Relaxed structures from a DFT study of the In vacancy at the perfect screw dislocation in InP (F-43m)

They can include metastable forms and reference structures, such as a clean host or a free molecule. Learned potentials proposed many of the starting structures, and made any amorphous part.

The defect in the perfect supercell (In287P288, charge +2, net moment 1 μB), relaxed in r2SCAN:
575
Lattice="21.7031 -20.4618 0 21.7031 20.4618 0 0 0 16.707" pbc="T T T"
P 12.058 -11.089 -0.001
In 9.644 -6.823 -0.001
P 38.537 -4.287 0.003
In 4.822 -3.409 -0.001
P 14.465 2.563 -0.001
P 21.7 2.558 0.002
In 16.876 3.409 0.001
P 16.878 5.981 0.009
P 24.115 5.967 0.006
In 19.301 6.806 0.012
In 26.528 6.82 0.001
P 12.06 9.427 0.001
P 19.303 9.369 0.02
P 26.526 9.377 0.005
In 21.72 10.225 0.013
In 28.941 10.227 0.001
P 21.689 12.785 0.01
P 28.933 12.785 0.001
In 24.113 13.643 0.004
P 24.108 16.199 0.001
In 19.287 17.044 -0.001
In 14.497 10.07 0.088
In 16.996 13.655 0.096
P 32.622 -7.684 2.031
In 27.774 -6.818 2.044
P 34.998 -4.314 2.034
In 32.566 -0.043 2.046
In 20.499 -17.049 2.085
P 20.501 -14.493 2.083
P 27.732 -14.492 2.083
In 15.675 -13.646 2.083
In 22.912 -13.639 2.082
P 15.676 -11.089 2.084
P 22.919 -11.08 2.079
P 30.146 -11.082 2.081
In 10.852 -10.234 2.087
In 18.087 -10.232 2.083
In 25.329 -10.227 2.076
P 10.848 -7.676 2.088
P 18.087 -7.674 2.083
P 25.357 -7.669 2.062
In 13.261 -6.823 2.086
In 20.498 -6.819 2.079
P 6.023 -4.265 2.087
P 13.258 -4.264 2.085
P 20.492 -4.26 2.082
P 27.732 -4.264 2.063
In 8.437 -3.412 2.086
In 15.669 -3.412 2.084
In 22.901 -3.408 2.077
In 30.131 -3.404 2.066
In 37.386 -3.399 2.11
P 1.198 -0.853 2.085
P 8.435 -0.852 2.084
P 15.669 -0.851 2.085
P 22.903 -0.851 2.083
P 30.144 -0.855 2.065
P 37.378 -0.855 2.083
In 3.614 0 2.085
In 10.846 -0.001 2.084
In 18.079 0.001 2.086
In 25.312 0.003 2.079
In 39.791 0.003 2.091
P 32.564 2.519 2.066
P 3.614 2.558 2.084
P 10.846 2.562 2.084
P 18.08 2.564 2.091
P 25.316 2.559 2.087
P 39.789 2.556 2.084
In 6.025 3.41 2.085
In 13.256 3.406 2.086
In 20.496 3.404 2.092
In 27.727 3.412 2.081
In 34.966 3.399 2.078
P 13.259 5.977 2.089
P 20.498 5.966 2.103
P 27.73 5.968 2.089
P 34.968 5.955 2.082
In 8.436 6.818 2.09
In 15.677 6.785 2.111
In 22.913 6.816 2.096
In 30.145 6.815 2.085
P 22.911 9.376 2.104
P 30.143 9.373 2.09
In 10.844 10.221 2.111
In 18.133 10.199 2.123
In 25.326 10.23 2.095
P 25.311 12.788 2.094
In 20.527 13.647 2.111
In 27.73 13.639 2.09
P 20.485 16.197 2.09
In 22.908 17.055 2.088
In 35.023 -6.852 2.167
P 15.71 9.373 2.173
P 18.099 12.756 2.171
P 28.964 -7.676 4.142
In 31.37 -6.816 4.136
P 31.354 -4.267 4.14
In 33.761 -3.43 4.139
P 33.771 -0.876 4.145
P 21.703 -17.902 4.174
In 24.115 -17.05 4.173
P 16.883 -14.494 4.172
P 24.115 -14.493 4.172
In 19.294 -13.639 4.171
In 26.524 -13.642 4.172
P 12.059 -11.089 4.174
P 19.296 -11.082 4.17
P 26.529 -11.083 4.167
In 14.47 -10.233 4.173
In 21.707 -10.228 4.167
In 28.934 -10.234 4.17
P 14.469 -7.675 4.173
P 21.716 -7.671 4.162
In 9.641 -6.824 4.177
In 16.881 -6.821 4.172
In 24.129 -6.82 4.151
P 9.639 -4.266 4.175
P 16.875 -4.262 4.172
P 24.113 -4.263 4.161
P 38.591 -4.261 4.185
In 4.82 -3.412 4.176
In 12.052 -3.413 4.173
In 19.285 -3.407 4.171
In 26.519 -3.409 4.154
P 4.816 -0.854 4.174
P 12.05 -0.853 4.173
P 26.525 -0.854 4.161
P 19.284 -0.846 4.176
P 40.996 -0.85 4.177
In 0.004 0.006 4.177
In 7.229 -0.004 4.174
In 14.461 -0.003 4.173
In 21.696 0 4.173
In 28.933 0.003 4.155
In 36.174 0.004 4.171
P 7.228 2.555 4.173
P 14.462 2.561 4.175
P 21.698 2.559 4.182
P 28.938 2.557 4.165
P 36.174 2.555 4.169
In 9.638 3.402 4.175
In 16.875 3.402 4.185
In 24.111 3.41 4.177
In 31.354 3.394 4.154
In 38.585 3.413 4.173
P 9.641 5.963 4.176
P 16.882 5.968 4.204
P 24.112 5.969 4.186
P 31.354 5.953 4.167
In 12.049 6.804 4.185
In 19.299 6.807 4.197
In 26.526 6.821 4.179
In 33.763 6.815 4.17
P 12.055 9.367 4.185
P 19.304 9.367 4.219
P 26.523 9.378 4.185
In 14.459 10.204 4.247
In 21.717 10.225 4.197
In 28.939 10.226 4.179
P 14.511 12.758 4.232
P 21.701 12.784 4.204
P 28.929 12.785 4.181
In 24.119 13.642 4.187
In 16.904 13.655 4.247
P 24.107 16.198 4.177
In 19.302 17.062 4.186
P 25.327 -7.674 6.244
P 32.557 -7.679 6.23
In 27.732 -6.818 6.229
P 27.73 -4.264 6.238
P 34.971 -4.265 6.231
In 30.133 -3.405 6.229
P 30.143 -0.852 6.24
In 32.553 -0.002 6.232
P 32.559 2.551 6.247
In 20.499 -17.047 6.262
P 20.498 -14.492 6.261
P 27.727 -14.497 6.261
In 15.678 -13.639 6.261
In 22.909 -13.64 6.26
P 15.679 -11.083 6.261
P 22.91 -11.082 6.258
P 30.138 -11.089 6.258
In 10.854 -10.236 6.263
In 18.091 -10.229 6.26
In 25.318 -10.232 6.255
In 32.54 -10.239 6.266
P 10.848 -7.678 6.264
P 18.093 -7.671 6.259
In 13.261 -6.823 6.262
In 20.506 -6.819 6.254
In 34.953 -6.812 6.299
P 6.02 -4.267 6.265
P 13.258 -4.264 6.262
P 20.494 -4.261 6.257
In 8.435 -3.415 6.264
In 15.669 -3.411 6.261
In 22.903 -3.411 6.251
In 37.379 -3.397 6.266
P 1.204 -0.852 6.264
P 8.432 -0.856 6.263
P 22.906 -0.853 6.258
P 15.668 -0.85 6.263
P 37.38 -0.848 6.259
In 3.617 0 6.264
In 10.845 -0.007 6.263
In 18.078 0.004 6.267
In 25.316 0 6.251
In 39.792 0.009 6.264
P 3.614 2.557 6.262
P 10.845 2.554 6.263
P 18.077 2.568 6.28
P 25.32 2.557 6.261
P 39.79 2.561 6.262
In 6.024 3.406 6.262
In 13.255 3.4 6.266
In 20.493 3.407 6.273
In 27.731 3.412 6.255
In 34.968 3.413 6.257
P 13.259 5.962 6.27
P 20.494 5.968 6.289
P 27.733 5.967 6.264
P 34.97 5.967 6.26
In 8.431 6.813 6.263
In 15.669 6.809 6.294
In 22.909 6.819 6.277
In 30.149 6.809 6.259
P 15.679 9.37 6.319
P 22.906 9.378 6.29
P 30.145 9.368 6.265
In 18.09 10.226 6.299
In 25.321 10.23 6.276
P 18.093 12.784 6.321
P 25.306 12.788 6.283
In 20.505 13.646 6.295
In 27.725 13.637 6.272
P 20.499 16.2 6.271
In 22.913 17.056 6.268
P 24.112 -14.494 8.349
In 26.52 -13.644 8.348
P 19.297 -11.081 8.35
P 26.52 -11.086 8.345
In 21.707 -10.229 8.349
In 28.924 -10.234 8.34
P 21.713 -7.671 8.345
P 28.925 -7.676 8.325
In 16.883 -6.821 8.348
In 24.124 -6.821 8.34
In 31.318 -6.81 8.293
P 16.877 -4.262 8.349
P 24.11 -4.264 8.338
P 31.339 -4.257 8.317
P 38.585 -4.259 8.348
In 19.287 -3.409 8.347
In 26.515 -3.409 8.327
In 33.739 -3.386 8.295
P 26.525 -0.853 8.338
P 33.758 -0.841 8.328
In 21.699 -0.002 8.348
In 28.932 0.007 8.328
In 36.17 0.012 8.341
P 28.938 2.56 8.342
P 36.174 2.563 8.347
In 31.354 3.399 8.343
In 38.586 3.417 8.35
P 9.639 5.963 8.349
P 31.355 5.957 8.35
P 12.052 9.373 8.348
P 21.702 -17.903 8.351
In 24.113 -17.051 8.351
P 16.884 -14.491 8.35
In 19.295 -13.638 8.35
P 12.06 -11.088 8.352
In 14.472 -10.232 8.351
P 14.471 -7.674 8.35
In 9.643 -6.825 8.354
P 9.639 -4.266 8.352
In 4.82 -3.413 8.355
In 12.052 -3.413 8.351
P 4.816 -0.856 8.353
P 12.051 -0.853 8.352
P 19.286 -0.848 8.353
P 40.995 -0.848 8.351
In 0.003 0.005 8.352
In 7.229 -0.005 8.352
In 14.463 -0.002 8.352
P 7.228 2.554 8.351
P 14.463 2.56 8.356
P 21.701 2.557 8.358
In 9.638 3.402 8.351
In 16.87 3.422 8.37
In 24.114 3.408 8.351
P 16.866 5.99 8.394
P 24.115 5.966 8.361
In 12.045 6.811 8.352
In 19.286 6.822 8.375
In 26.529 6.819 8.354
In 33.765 6.816 8.351
P 19.281 9.384 8.393
P 26.526 9.376 8.361
In 14.454 10.234 8.39
In 21.698 10.232 8.377
In 28.941 10.224 8.355
P 14.461 12.792 8.393
P 21.676 12.79 8.396
P 28.931 12.783 8.358
In 24.099 13.641 8.373
In 16.871 13.652 8.392
P 24.107 16.197 8.358
In 19.295 17.062 8.353
In 20.499 -17.047 10.439
P 20.5 -14.492 10.439
P 27.726 -14.496 10.437
In 15.677 -13.643 10.44
In 22.911 -13.639 10.439
P 15.677 -11.086 10.44
P 22.915 -11.082 10.439
P 30.131 -11.087 10.429
In 10.855 -10.235 10.441
In 18.088 -10.231 10.439
In 25.324 -10.23 10.437
In 32.53 -10.234 10.413
P 10.85 -7.676 10.441
P 18.09 -7.673 10.437
P 25.333 -7.672 10.434
P 32.523 -7.676 10.378
In 13.263 -6.823 10.439
In 20.502 -6.821 10.434
In 27.74 -6.816 10.426
In 34.893 -6.77 10.422
P 6.022 -4.266 10.444
P 13.259 -4.263 10.439
P 20.494 -4.262 10.435
P 27.716 -4.262 10.418
P 34.958 -4.235 10.379
In 8.436 -3.413 10.441
In 15.67 -3.411 10.438
In 22.904 -3.412 10.429
In 30.109 -3.388 10.387
In 37.372 -3.388 10.415
P 1.198 -0.855 10.442
P 8.434 -0.853 10.441
P 22.907 -0.854 10.435
P 15.67 -0.85 10.44
P 30.136 -0.841 10.419
P 37.376 -0.843 10.431
In 3.613 -0.002 10.441
In 10.846 -0.001 10.44
In 18.079 0.004 10.442
In 25.316 -0.001 10.428
In 32.553 -0.012 10.428
In 39.791 0.009 10.434
P 32.559 2.543 10.437
P 3.612 2.556 10.44
P 10.847 2.561 10.441
P 25.321 2.556 10.438
P 39.79 2.561 10.438
In 6.023 3.407 10.438
In 13.257 3.41 10.442
In 20.496 3.408 10.446
In 27.731 3.41 10.433
In 34.968 3.405 10.44
P 13.257 5.976 10.442
P 27.734 5.966 10.441
P 34.969 5.961 10.441
In 8.43 6.815 10.433
In 22.911 6.818 10.45
In 30.148 6.813 10.439
P 30.146 9.371 10.443
In 25.322 10.229 10.45
In 27.726 13.638 10.447
P 20.486 16.198 10.444
In 22.905 17.052 10.444
P 18.08 2.567 10.452
P 20.496 5.969 10.457
In 15.652 6.861 10.477
P 15.639 9.444 10.517
P 22.906 9.377 10.458
In 18.07 10.24 10.475
P 18.01 12.798 10.519
P 25.307 12.786 10.456
In 20.451 13.645 10.48
In 31.357 -6.772 12.447
In 33.716 -3.438 12.448
In 21.7 -20.459 12.53
P 21.7 -17.904 12.528
In 24.114 -17.049 12.529
P 16.881 -14.502 12.529
P 24.119 -14.491 12.528
In 19.291 -13.644 12.528
In 26.529 -13.638 12.527
P 12.059 -11.089 12.53
P 19.294 -11.086 12.527
P 26.54 -11.078 12.527
In 14.471 -10.233 12.528
In 21.704 -10.232 12.526
In 28.947 -10.223 12.521
P 14.469 -7.675 12.527
P 21.71 -7.673 12.524
P 28.968 -7.666 12.522
In 9.645 -6.823 12.529
In 16.881 -6.822 12.525
In 24.12 -6.821 12.521
P 9.642 -4.264 12.529
P 16.877 -4.263 12.526
P 24.109 -4.264 12.519
P 38.571 -4.253 12.509
P 31.307 -4.235 12.483
In 4.819 -3.412 12.531
In 12.054 -3.411 12.527
In 19.287 -3.41 12.524
In 26.513 -3.406 12.51
P 4.817 -0.853 12.529
P 12.053 -0.85 12.528
P 26.521 -0.851 12.518
P 33.763 -0.888 12.524
P 40.985 -0.853 12.526
P 19.287 -0.85 12.527
In 7.23 0 12.529
In 14.464 0.001 12.528
In 21.699 -0.002 12.524
In 28.927 0.006 12.512
In 36.167 -0.014 12.523
P 36.171 2.54 12.529
P 7.23 2.561 12.528
P 14.464 2.565 12.531
P 21.703 2.557 12.531
P 28.936 2.559 12.523
In 9.639 3.411 12.528
In 16.872 3.42 12.538
In 24.115 3.407 12.527
In 31.351 3.401 12.524
In 38.581 3.403 12.529
P 9.641 5.976 12.525
P 16.873 5.993 12.548
P 24.116 5.966 12.535
P 31.353 5.957 12.529
In 12.048 6.813 12.525
In 19.295 6.819 12.545
In 26.529 6.818 12.53
In 33.763 6.816 12.528
P 12.041 9.384 12.507
P 26.527 9.375 12.535
In 21.705 10.226 12.546
In 28.942 10.226 12.531
P 28.934 12.784 12.533
In 24.1 13.641 12.542
P 24.104 16.197 12.533
In 19.293 17.06 12.526
P 19.286 9.381 12.551
In 14.401 10.307 12.596
P 21.674 12.785 12.553
In 16.787 13.676 12.6
P 14.253 12.94 12.68
P 32.789 -7.521 14.496
P 34.9 -4.537 14.497
In 20.483 -17.067 14.616
P 20.493 -14.508 14.616
P 27.757 -14.466 14.614
In 15.675 -13.645 14.616
In 22.905 -13.646 14.615
P 15.676 -11.088 14.616
P 22.913 -11.087 14.614
P 30.207 -11.016 14.611
In 10.853 -10.234 14.617
In 18.087 -10.232 14.615
In 25.322 -10.231 14.612
In 32.626 -10.154 14.588
P 10.85 -7.676 14.618
P 18.088 -7.674 14.614
P 25.338 -7.673 14.609
In 13.262 -6.823 14.616
In 20.499 -6.82 14.612
In 27.744 -6.814 14.602
P 34.943 -6.806 14.582
P 6.023 -4.265 14.618
P 13.259 -4.263 14.615
P 20.493 -4.262 14.612
P 27.72 -4.261 14.601
In 37.329 -3.506 14.591
In 8.437 -3.411 14.617
In 15.67 -3.411 14.614
In 22.902 -3.41 14.608
In 30.115 -3.394 14.587
P 1.201 -0.852 14.617
P 8.436 -0.851 14.616
P 22.904 -0.852 14.612
P 37.334 -0.938 14.612
P 15.67 -0.85 14.616
P 30.135 -0.847 14.602
In 3.618 0.007 14.617
In 10.848 0.001 14.616
In 18.08 0.001 14.615
In 25.313 0.002 14.608
In 32.551 -0.018 14.604
In 39.756 -0.04 14.613
P 32.558 2.536 14.612
P 39.772 2.522 14.616
P 3.624 2.567 14.616
P 10.848 2.565 14.616
P 18.082 2.565 14.62
P 25.318 2.558 14.616
In 6.036 3.428 14.615
In 13.259 3.409 14.619
In 20.498 3.405 14.62
In 27.729 3.411 14.612
In 34.965 3.403 14.614
P 13.259 5.982 14.617
P 20.5 5.966 14.628
P 27.732 5.967 14.619
P 34.967 5.958 14.616
In 15.664 6.829 14.634
In 22.915 6.815 14.624
In 30.146 6.814 14.617
In 8.465 6.864 14.611
P 15.666 9.436 14.647
P 22.911 9.375 14.629
P 30.145 9.372 14.62
In 18.106 10.219 14.647
In 25.326 10.229 14.623
P 25.312 12.786 14.623
In 20.479 13.647 14.639
In 27.729 13.639 14.62
P 20.482 16.197 14.619
In 22.908 17.055 14.621
P 18.02 12.779 14.657
In 31.443 -6.791 16.648
In 33.762 -3.511 16.648
P 21.698 -17.91 16.703
In 24.112 -17.051 16.702
P 16.88 -14.506 16.702
P 24.12 -14.492 16.701
In 19.291 -13.645 16.702
In 26.531 -13.636 16.7
P 19.294 -11.087 16.702
P 26.546 -11.075 16.696
In 14.469 -10.234 16.704
In 21.704 -10.231 16.701
In 28.954 -10.22 16.694
P 14.468 -7.675 16.704
P 21.71 -7.673 16.699
P 29.026 -7.663 16.658
In 16.879 -6.822 16.702
In 24.121 -6.82 16.695
P 9.641 -4.264 16.705
P 16.875 -4.263 16.702
P 24.109 -4.263 16.696
P 31.336 -4.256 16.671
In 12.053 -3.412 16.703
In 19.285 -3.409 16.7
In 26.514 -3.404 16.69
P 4.82 -0.85 16.704
P 12.052 -0.851 16.704
P 26.519 -0.85 16.696
P 33.779 -0.942 16.659
P 40.976 -0.867 16.705
P 19.286 -0.849 16.704
In 7.233 0.004 16.703
In 14.464 -0.002 16.704
In 21.697 -0.001 16.702
In 28.926 0.005 16.692
In 36.166 -0.022 16.696
P 36.17 2.532 16.698
P 7.235 2.567 16.703
P 28.935 2.558 16.7
In 9.646 3.418 16.702
In 24.112 3.408 16.705
In 31.35 3.4 16.698
In 38.58 3.4 16.702
P 9.649 5.99 16.703
P 31.351 5.956 16.704
In 12.059 6.822 16.704
In 33.761 6.815 16.704
In 21.695 20.457 16.703
